Relaxed structures from a DFT study of interstitial H near the interface of amorphous SiO2 on amorphous InGaZnO4 (model 2)

They can include metastable forms and reference structures, such as a clean host or a free molecule. Learned potentials proposed many of the starting structures, and made any amorphous part.

A periodic cell (Ga20HIn20O150Si35Zn20, charge -1), relaxed in HSE06:
246
Lattice="11 0 0 0 11 0 0 0 26.7144" pbc="T T T"
In 8.339 5.648 0.047
O 6.947 1.369 0.093
In 0.023 9.027 0.075
O 3.562 9.044 0.101
Zn 9.006 1.119 0.161
O 7.215 3.871 0.53
Zn 10.7 3.496 0.714
O 6.733 6.855 0.718
O 6.849 9.42 0.912
Zn 5.908 0.082 0.966
O 9.756 10.534 0.962
Ga 2.586 10.514 1.051
Zn 2.711 7.566 1.231
O 9.833 7.845 1.356
O 9.437 2.342 1.693
O 4.015 6.266 1.712
Zn 2.308 2.612 1.774
O 1.501 9.181 1.785
O 4.254 10.989 1.796
O 1.657 0.855 2.047
O 9.053 5.321 2.027
O 0.925 4.038 2.171
Zn 10.764 6.46 2.296
In 8.557 9.215 2.273
Zn 10.532 0.769 2.382
In 7.933 3.421 2.613
In 5.777 6.669 2.593
O 3.586 3.373 2.914
O 1.537 6.83 2.906
In 2.908 5.279 3.224
O 6.61 2.031 3.398
O 7.502 7.653 3.442
Ga 4.567 10.272 3.498
O 8.922 10.828 3.527
O 6.793 5.09 3.646
Ga 1.642 8.566 3.613
O 3.536 8.772 3.718
Ga 8.538 5.976 3.787
O 6.358 10.216 3.783
Zn 4.813 2.434 4.023
Zn 1.921 0.689 4.053
O 0.213 1.566 4.131
In 0.193 3.588 4.137
O 9.185 4.066 4.343
O 10.113 6.733 4.349
Ga 7.366 0.681 4.433
O 4.501 6.319 4.418
O 3.823 0.651 4.474
O 0.91 9.983 4.572
O 1.754 4.715 5.046
Zn 10.078 0.149 5.122
Zn 6.887 8.709 5.114
Ga 5.787 5.211 5.334
O 1.802 7.816 5.538
Ga 3.735 7.759 5.457
O 4.625 3.721 5.602
O 8.609 1.385 5.653
O 5.013 9.076 5.972
In 0.172 6.508 6.118
O 6.677 6.795 6.134
O 8.295 9.612 6.104
Ga 2.867 3.701 6.179
O 6.144 1.024 6.29
In 9.005 3.316 6.404
O 7.064 4.291 6.421
Ga 1.101 9.525 6.441
In 4.249 0.19 6.542
O 2.609 1.868 6.457
O 0.104 3.098 6.581
O 0.039 0.045 6.853
O 9.546 5.375 6.994
O 3.998 6.705 7.023
Zn 7.844 0.464 7.31
Ga 0.934 1.57 7.255
Zn 6.175 2.763 7.29
Ga 7.774 5.875 7.34
O 2.684 9.924 7.273
O 10.83 8.405 7.416
Zn 5.578 7.808 7.479
Ga 9.002 8.888 7.596
O 2.637 4.217 7.947
O 1.067 6.227 8.072
O 8.117 2.375 8.165
Zn 0.47 4.356 8.237
Ga 2.959 6.105 8.38
O 8.215 7.444 8.398
O 4.365 0.64 8.643
O 8.343 10.187 8.785
Zn 3.269 2.523 8.877
O 1.464 1.665 9.019
O 5.33 3.136 8.97
O 7.163 5.303 9.042
H 10.472 3.547 9.123
O 5.407 8.753 9.069
Ga 0.586 7.825 9.231
In 3.539 9.707 9.174
O 2.523 7.761 9.545
O 4.152 5.815 9.815
Ga 8.581 2.803 9.902
Ga 5.634 4.696 9.915
Ga 8.664 6.123 9.94
O 0.435 9.575 10.038
Zn 9.784 10.609 10.059
O 10.287 7.043 10.258
In 7.014 8.981 10.309
In 5.25 1.375 10.423
O 9.817 1.511 10.382
Ga 0.538 2.123 10.531
O 3.662 2.661 10.841
O 8.98 4.43 10.762
O 3.427 10.565 11.048
O 7.225 2.125 11.077
O 0.987 3.8 11.171
Ga 3.667 7.075 11.177
O 7.822 7.191 11.214
O 6.038 10.627 11.319
O 8.68 9.755 11.538
In 1.511 10.145 11.729
Ga 2.729 3.875 11.759
O 5.89 4.776 11.752
O 5.243 7.864 11.92
Zn 10.447 4.691 12.048
O 0.917 1.136 12.073
O 2.982 5.671 12.282
In 9.615 7.976 12.271
O 2.646 8.266 12.272
In 7.588 0.423 12.427
Zn 6.944 3.417 12.637
In 4.352 9.661 12.735
In 6.664 6.428 12.795
O 10.72 6.361 12.921
Zn 1.433 7.038 13.17
O 0.258 9.117 13.279
O 6.214 1.857 13.53
O 2.711 3.391 13.535
O 10.289 3.419 13.72
O 8.005 4.71 13.692
O 2.407 10.504 13.79
O 8.867 0.612 13.93
In 0.966 2.138 13.861
O 8.122 7.588 13.872
O 5.545 10.486 14.172
In 3.492 5.114 14.293
O 5.279 6.255 14.453
Si 1.102 9.875 14.469
Si 9.128 4.049 14.677
Si 5.611 0.986 14.761
O 0.131 0.07 15.015
O 2.172 6.512 15.087
Si 9.5 10.922 15.199
O 4.17 1.549 15.253
Si 8.146 8.074 15.41
O 9.038 9.403 15.44
O 8.291 2.98 15.559
O 1.631 2.438 15.731
Si 5.288 7.267 15.748
O 4.011 8.255 15.659
O 1.414 8.918 15.729
O 9.854 4.97 15.825
O 6.581 8.189 15.852
Si 2.499 7.781 16.048
O 6.575 1.076 16.078
Si 3.158 2.426 16.121
O 3.865 4.004 16.179
O 9.156 0.706 16.564
Si 7.951 1.772 16.555
O 8.753 7.137 16.56
O 5.079 6.24 16.987
Si 9.39 5.787 17.135
Si 4.664 4.748 17.433
O 2.499 7.516 17.629
O 3.173 1.974 17.664
O 5.95 3.904 17.816
O 8.313 4.965 18.014
O 7.903 2.317 18.078
O 10.559 6.199 18.177
O 0.765 0.8 18.415
Si 7.39 3.763 18.543
O 3.688 4.81 18.691
Si 2.039 1.786 18.781
Si 2.573 7.919 19.187
O 1.421 3.194 19.274
O 9.901 9.782 19.258
O 2.988 9.457 19.431
Si 10.877 0.065 19.563
Si 10.867 6.553 19.729
O 1.147 7.525 19.81
O 2.918 1.083 19.952
O 3.664 7.055 19.986
O 7.293 3.807 20.145
Si 3.813 5.469 20.168
O 9.939 1.14 20.349
O 0.13 5.147 20.51
O 9.71 7.439 20.452
Si 2.58 10.608 20.504
Si 9.321 9.002 20.6
O 0.985 10.528 20.629
Si 1.273 4.003 20.667
O 5.255 5.284 20.798
O 2.654 4.771 21.039
O 7.732 9.065 20.954
Si 6.476 4.433 21.387
Si 9.418 0.599 21.792
O 1.008 2.878 21.793
O 9.849 9.991 21.83
O 7.801 0.54 21.909
O 3.239 10.462 21.939
O 7.392 5.428 22.229
Si 7.285 10.01 22.226
O 5.838 3.24 22.258
O 5.696 9.875 22.305
O 10.057 1.532 22.934
Si 4.431 10.587 22.995
Si 0.483 2.27 23.186
O 4.874 1.084 23.38
O 9.645 4.975 23.429
O 8.822 7.379 23.357
Si 8.28 5.853 23.505
Si 5.292 2.613 23.618
O 7.888 9.711 23.707
O 1.391 1.212 24.02
O 3.939 3.342 24.178
O 0.497 3.476 24.237
O 0.957 5.989 24.305
O 3.925 9.86 24.326
Si 8.902 8.63 24.384
Si 10.796 4.879 24.533
O 6.45 2.8 24.742
O 3.26 7.313 24.788
O 10.339 9.12 24.843
O 7.536 5.602 24.882
Si 4.044 8.625 25.346
Si 2.09 6.361 25.396
O 5.627 8.303 25.448
Si 1.21 1.266 25.651
Si 3.459 3.5 25.712
O 8.197 8.138 25.784
O 2.787 4.95 25.919
O 10.237 4.877 26.07
O 10.795 1.824 26.188
O 2.367 2.368 26.24
O 1.561 10.798 26.22
Si 6.347 2.839 26.365
Si 6.782 8.207 26.545
O 1.351 7.143 26.592
O 4.751 3.127 26.651

A periodic cell (Ga20HIn20O150Si35Zn20, charge -1), relaxed in HSE06:
246
Lattice="11 0 0 0 11 0 0 0 26.7144" pbc="T T T"
In 8.369 5.703 0.022
In 0.051 9.022 0.028
O 6.961 1.393 0.103
O 3.564 9.062 0.106
Zn 9.013 1.116 0.159
O 7.226 3.91 0.502
Zn 10.689 3.494 0.65
O 6.737 6.881 0.701
O 6.874 9.453 0.864
O 9.786 10.524 0.904
Zn 5.909 0.103 0.971
Ga 2.569 10.546 1.078
Zn 2.725 7.591 1.241
O 9.838 7.809 1.275
O 9.456 2.353 1.691
O 4.027 6.276 1.708
O 4.245 0.022 1.788
Zn 2.289 2.627 1.763
O 1.49 9.199 1.788
O 9.045 5.333 2.014
O 1.638 0.877 2.102
O 0.911 4.088 2.089
In 8.586 9.196 2.194
Zn 10.789 6.474 2.269
Zn 10.572 0.766 2.37
In 7.92 3.463 2.552
In 5.786 6.678 2.586
O 1.556 6.861 2.908
O 3.522 3.384 2.952
In 2.922 5.315 3.239
O 6.593 2.038 3.273
O 7.521 7.671 3.404
O 8.977 10.819 3.425
Ga 4.564 10.299 3.49
Ga 1.652 8.61 3.62
O 6.789 5.103 3.651
O 3.543 8.797 3.712
O 6.371 10.224 3.707
Ga 8.536 6.005 3.778
Zn 4.825 2.442 4.006
In 0.14 3.651 3.992
Ga 7.425 0.679 4.223
Zn 1.914 0.817 4.19
O 0.171 1.645 4.173
O 9.151 4.098 4.326
O 10.144 6.723 4.3
O 4.487 6.338 4.426
O 3.846 0.671 4.475
O 0.909 10.03 4.587
Zn 10.054 0.148 5.113
O 1.65 4.731 5.055
Zn 6.905 8.713 5.078
Ga 5.79 5.238 5.355
O 8.552 1.409 5.494
O 4.615 3.735 5.54
O 1.816 7.844 5.528
Ga 3.755 7.791 5.472
O 5.047 9.114 5.936
O 8.361 9.667 5.976
Ga 2.844 3.696 6.121
In 0.24 6.487 6.062
O 6.696 6.796 6.087
O 6.071 1.064 6.301
O 2.413 1.884 6.26
In 8.886 3.325 6.318
Ga 1.079 9.558 6.448
In 4.236 0.185 6.542
O 7.014 4.34 6.537
O 0.006 0.074 6.87
O 10.899 3.173 6.883
O 9.517 5.5 6.96
O 4.024 6.796 7.06
Zn 7.783 0.42 7.156
Ga 0.847 1.644 7.269
Zn 6.113 2.749 7.324
O 2.676 9.928 7.264
O 10.834 8.39 7.397
Ga 7.759 5.953 7.451
Zn 5.644 7.888 7.481
Ga 9.015 8.915 7.491
O 2.886 4.207 7.866
O 8.041 2.235 8.005
O 1.09 6.171 8.094
Zn 10.922 4.582 8.281
O 7.918 7.678 8.261
Ga 3.01 6.032 8.362
O 4.259 0.741 8.633
O 8.428 10.236 8.686
Zn 3.273 2.591 8.904
O 1.438 1.836 8.992
O 5.375 8.894 9.046
O 5.475 3.107 9.102
O 7.255 5.355 9.203
Ga 0.614 7.788 9.232
In 3.485 9.761 9.186
O 9.604 4.163 9.592
O 2.555 7.737 9.582
Ga 8.573 2.621 9.691
O 4.177 5.779 9.84
Zn 9.935 10.554 9.911
Ga 5.684 4.705 9.985
O 0.594 9.563 10.012
In 7.164 8.95 10.079
O 9.885 1.451 10.194
O 10.232 7.065 10.186
Ga 8.809 5.804 10.26
In 5.217 1.386 10.463
Ga 0.52 2.2 10.523
O 3.646 2.743 10.852
O 7.391 2.186 11.091
O 0.927 3.91 11.113
Ga 3.618 7.116 11.139
O 3.466 10.692 11.058
O 7.843 7.231 11.188
O 6.144 10.635 11.233
O 8.798 9.776 11.411
Ga 2.679 3.982 11.715
O 5.981 4.752 11.824
H 8.913 5.006 11.755
O 5.231 7.832 11.814
In 1.544 10.229 11.799
O 0.868 1.191 11.996
In 7.748 0.425 12.306
Zn 10.554 4.717 12.314
O 2.945 5.768 12.273
In 9.605 7.994 12.258
O 2.723 8.444 12.338
In 4.563 9.675 12.544
In 6.605 6.499 12.735
Zn 6.977 3.377 12.763
O 10.825 6.486 12.934
Zn 1.485 7.242 13.242
O 0.237 9.197 13.289
O 6.18 1.727 13.384
O 2.667 3.481 13.482
O 10.392 3.273 13.734
In 1.153 2.007 13.878
O 8.127 7.41 13.866
O 2.034 10.94 13.937
O 8.02 4.392 14.015
O 8.405 10.959 14.125
O 5.286 10.464 14.231
In 3.45 5.163 14.298
O 5.232 6.312 14.431
Si 0.895 10.006 14.563
Si 5.509 0.987 14.674
Si 9.257 3.747 14.821
O 4.104 1.687 15.108
O 2.175 6.598 15.085
O 10.79 10.989 15.221
Si 8.139 7.765 15.445
Si 9.236 10.524 15.394
O 9.228 8.925 15.636
O 8.698 2.506 15.699
Si 5.266 7.311 15.74
O 4.017 8.329 15.699
O 1.437 9.01 15.706
O 1.635 2.554 15.763
O 6.604 8.172 15.814
O 10.006 4.715 15.922
O 6.4 1.2 16.016
Si 2.5 7.867 16.047
Si 3.168 2.491 16.12
O 3.885 4.057 16.195
O 8.459 6.636 16.537
Si 7.844 1.519 16.638
O 8.684 0.155 16.771
O 5.035 6.304 16.99
Si 9.445 5.545 17.183
Si 4.761 4.779 17.408
O 3.223 1.945 17.633
O 6.144 4.027 17.616
O 2.442 7.561 17.616
O 7.728 2.108 18.139
O 10.546 6.27 18.132
O 8.619 4.608 18.201
O 0.789 0.804 18.401
Si 7.407 3.623 18.55
Si 2.078 1.783 18.75
O 3.899 4.713 18.748
O 1.469 3.2 19.235
Si 2.563 7.927 19.175
O 9.942 9.778 19.256
O 2.989 9.458 19.441
Si 10.899 0.075 19.555
Si 10.863 6.562 19.699
O 1.153 7.52 19.824
O 2.95 1.086 19.929
O 3.681 7.043 19.904
O 7.105 3.73 20.116
Si 3.856 5.476 20.177
O 9.946 1.147 20.33
O 0.124 5.136 20.445
O 9.71 7.442 20.441
Si 2.598 10.623 20.499
Si 1.283 4.011 20.622
Si 9.336 9.009 20.589
O 1.003 10.566 20.639
O 7.744 9.086 20.939
O 2.649 4.801 20.997
O 5.237 5.377 20.951
Si 6.436 4.419 21.405
Si 9.436 0.608 21.779
O 1.025 2.893 21.764
O 9.862 9.999 21.82
O 7.819 0.556 21.908
O 3.255 10.483 21.934
O 7.465 5.343 22.193
Si 7.299 10.025 22.214
O 5.791 3.233 22.275
O 5.71 9.891 22.308
O 10.086 1.543 22.914
Si 4.438 10.588 22.999
Si 0.511 2.283 23.161
O 8.803 7.376 23.311
O 4.872 1.076 23.421
O 9.703 4.998 23.394
Si 8.313 5.833 23.471
Si 5.274 2.61 23.639
O 7.905 9.716 23.693
O 1.414 1.225 24.01
O 3.924 3.339 24.201
O 0.531 3.485 24.22
O 0.997 5.999 24.3
Si 8.909 8.617 24.348
O 3.905 9.853 24.316
Si 10.833 4.892 24.511
O 6.443 2.81 24.746
O 3.285 7.309 24.803
O 10.357 9.081 24.801
O 7.577 5.582 24.852
Si 2.113 6.366 25.407
O 5.631 8.329 25.428
Si 4.045 8.638 25.352
Si 1.216 1.278 25.638
Si 3.462 3.507 25.736
O 8.2 8.123 25.749
O 2.795 4.957 25.948
O 10.255 4.897 26.04
O 10.793 1.83 26.157
O 1.568 10.819 26.228
O 2.363 2.377 26.259
Si 6.355 2.857 26.366
Si 6.788 8.225 26.517
O 1.37 7.157 26.594
O 4.757 3.133 26.67

A periodic cell (Ga20HIn20O150Si35Zn20, net moment 1 μB), relaxed in HSE06:
246
Lattice="11 0 0 0 11 0 0 0 26.7144" pbc="T T T"
In 8.37 5.684 0.02
In 0.027 9.058 0.057
O 3.571 9.077 0.103
Zn 9.031 1.163 0.193
O 6.975 1.41 0.156
O 7.236 3.907 0.527
Zn 10.742 3.516 0.607
O 6.74 6.864 0.701
Zn 5.904 0.08 0.92
O 6.865 9.436 0.886
O 9.776 10.574 0.969
Ga 2.578 10.546 1.07
Zn 2.722 7.594 1.209
O 9.822 7.89 1.34
O 9.527 2.412 1.734
Zn 2.36 2.599 1.727
O 4.016 6.279 1.693
O 4.257 0.039 1.776
O 1.5 9.199 1.78
O 1.005 4.095 2.023
O 9.077 5.354 2.03
O 1.659 0.876 2.118
Zn 10.761 6.552 2.3
In 8.553 9.265 2.256
Zn 10.585 0.778 2.407
In 7.942 3.461 2.585
In 5.785 6.674 2.568
O 1.543 6.858 2.915
O 3.517 3.367 3.001
In 2.898 5.301 3.186
O 6.637 2.077 3.393
O 7.504 7.679 3.423
Ga 4.596 10.3 3.462
O 8.958 10.864 3.52
O 6.803 5.115 3.646
Ga 1.661 8.613 3.6
O 3.562 8.795 3.689
O 6.395 10.249 3.741
In 0.126 3.651 3.842
Ga 8.539 6.021 3.782
Zn 4.844 2.451 4.024
Zn 1.952 0.823 4.183
O 0.213 1.671 4.214
Ga 7.395 0.721 4.412
O 9.192 4.093 4.359
O 4.493 6.31 4.394
O 10.121 6.751 4.358
O 3.888 0.666 4.471
O 0.954 10.033 4.575
Zn 10.104 0.158 5.117
O 1.587 4.692 5.073
Zn 6.918 8.73 5.079
Ga 5.782 5.219 5.334
Ga 3.755 7.776 5.406
O 1.82 7.817 5.525
O 8.649 1.412 5.64
O 4.604 3.725 5.602
O 5.046 9.087 5.922
Ga 2.814 3.667 6.092
In 0.231 6.415 6.103
O 6.691 6.808 6.133
O 8.328 9.613 6.083
O 6.178 1.026 6.248
O 2.447 1.854 6.266
In 9.045 3.333 6.404
O 7.054 4.295 6.427
Ga 1.127 9.502 6.421
In 4.317 0.144 6.5
O 0.02 10.988 6.867
O 9.556 5.391 7.004
O 4.04 6.739 6.973
O 2.714 9.948 7.242
Zn 7.872 0.444 7.265
Ga 0.933 1.489 7.307
Zn 6.168 2.751 7.291
O 10.953 3.045 7.263
Ga 7.781 5.871 7.325
O 10.887 8.369 7.427
Zn 5.594 7.858 7.454
Ga 9.074 8.891 7.555
O 2.756 4.186 7.882
O 8.042 2.341 8.108
O 1.152 6.219 8.121
Ga 3.045 6.093 8.317
O 8.252 7.469 8.392
Zn 0.722 4.33 8.462
O 4.42 0.699 8.596
O 8.399 10.175 8.753
Zn 3.354 2.544 8.87
O 1.664 1.477 8.997
O 5.399 3.113 9.049
O 5.438 8.857 9.015
O 7.244 5.314 9.065
Ga 0.669 7.855 9.233
In 3.538 9.807 9.156
O 2.619 7.825 9.542
O 4.238 5.832 9.731
Ga 8.53 2.675 9.814
Ga 5.703 4.718 9.908
Ga 8.762 6.228 9.854
O 0.567 9.615 10.016
Zn 9.873 10.568 9.998
O 9.915 1.515 10.081
In 7.087 8.981 10.231
O 9.318 4.379 10.252
O 10.368 7.106 10.287
Ga 0.641 2.013 10.402
O 0.941 3.868 10.412
In 5.193 1.387 10.491
H 10.25 4.309 10.546
O 3.6 2.756 10.894
O 3.492 10.713 11.045
O 7.318 2.136 11.127
Ga 3.705 7.142 11.056
O 7.915 7.173 11.22
O 6.112 10.64 11.295
Ga 2.494 4.051 11.498
O 8.744 9.771 11.483
O 6.013 4.79 11.725
O 5.327 7.858 11.74
In 1.57 10.203 11.768
O 0.81 1.144 11.972
O 2.889 5.791 12.069
In 9.652 7.965 12.307
O 2.772 8.441 12.299
In 7.686 0.417 12.407
In 4.548 9.646 12.566
Zn 6.802 3.377 12.754
In 6.684 6.448 12.79
O 10.884 6.46 13.026
O 1.796 3.734 13.184
Zn 1.619 7.166 13.183
O 0.208 9.194 13.224
Zn 0.103 4.696 13.381
O 6.197 1.718 13.484
O 7.945 4.512 13.845
In 1.004 1.849 13.913
O 10.155 3.083 13.882
O 8.167 7.509 13.903
O 2.032 10.867 13.909
In 3.595 4.991 14.116
O 8.47 0.086 14.186
O 5.243 10.462 14.238
O 5.299 6.45 14.372
Si 0.891 9.918 14.53
Si 5.45 0.967 14.73
Si 8.998 3.764 14.825
O 4.059 1.759 15.047
O 2.29 6.487 14.99
O 10.855 10.973 15.219
Si 8.117 7.856 15.491
Si 9.27 10.616 15.456
O 1.637 2.647 15.648
O 1.379 8.85 15.615
O 8.227 2.706 15.743
Si 5.26 7.367 15.719
O 3.981 8.353 15.681
O 9.188 9.029 15.732
O 9.861 4.74 15.842
O 6.585 8.257 15.855
Si 2.502 7.757 15.987
O 6.279 1.029 16.128
Si 3.135 2.522 16.125
O 3.832 4.043 16.287
O 8.425 6.692 16.553
Si 7.684 1.544 16.717
O 8.773 0.362 16.79
O 5.002 6.329 16.942
Si 9.386 5.561 17.167
Si 4.742 4.816 17.415
O 3.13 1.845 17.576
O 6.149 4.09 17.563
O 2.413 7.485 17.565
O 10.523 6.253 18.088
O 7.586 2.109 18.225
O 8.612 4.58 18.177
O 0.734 0.786 18.401
Si 7.35 3.666 18.557
Si 2.035 1.743 18.746
O 3.965 4.725 18.805
Si 2.53 7.902 19.118
O 1.47 3.183 19.215
O 9.896 9.763 19.258
O 2.936 9.443 19.369
Si 10.863 0.05 19.564
Si 10.833 6.541 19.665
O 1.12 7.499 19.772
O 2.92 1.054 19.915
O 3.65 7.055 19.887
O 7.027 3.861 20.104
Si 3.831 5.501 20.218
O 9.925 1.128 20.346
O 0.084 5.109 20.399
O 9.684 7.417 20.418
Si 2.573 10.581 20.47
Si 1.255 3.999 20.598
Si 9.311 8.983 20.596
O 0.979 10.53 20.628
O 2.597 4.815 20.987
O 7.724 9.057 20.96
O 5.156 5.429 21.089
Si 6.401 4.489 21.443
O 0.997 2.883 21.744
Si 9.424 0.585 21.796
O 9.846 9.973 21.827
O 7.808 0.536 21.926
O 3.248 10.429 21.899
O 7.455 5.413 22.196
Si 7.285 10.006 22.228
O 5.841 3.253 22.302
O 5.697 9.878 22.314
O 10.084 1.52 22.927
Si 4.418 10.584 22.975
Si 0.503 2.278 23.151
O 8.855 7.382 23.345
O 4.839 1.087 23.366
O 9.693 4.987 23.381
Si 8.321 5.851 23.476
Si 5.28 2.603 23.636
O 7.883 9.701 23.712
O 1.42 1.232 24.006
O 3.94 3.348 24.204
O 0.531 3.487 24.207
O 0.992 6.008 24.285
O 3.903 9.871 24.314
Si 8.914 8.632 24.37
Si 10.832 4.896 24.489
O 6.434 2.765 24.771
O 3.281 7.323 24.807
O 10.341 9.145 24.838
O 7.578 5.582 24.853
Si 4.048 8.651 25.344
Si 2.101 6.38 25.398
O 5.635 8.338 25.439
Si 1.222 1.286 25.63
Si 3.468 3.525 25.73
O 8.212 8.117 25.771
O 2.785 4.968 25.938
O 10.257 4.908 26.025
O 10.801 1.844 26.159
O 1.561 10.832 26.238
O 2.377 2.381 26.258
Si 6.354 2.86 26.387
Si 6.794 8.215 26.524
O 1.351 7.168 26.586
O 4.756 3.16 26.687
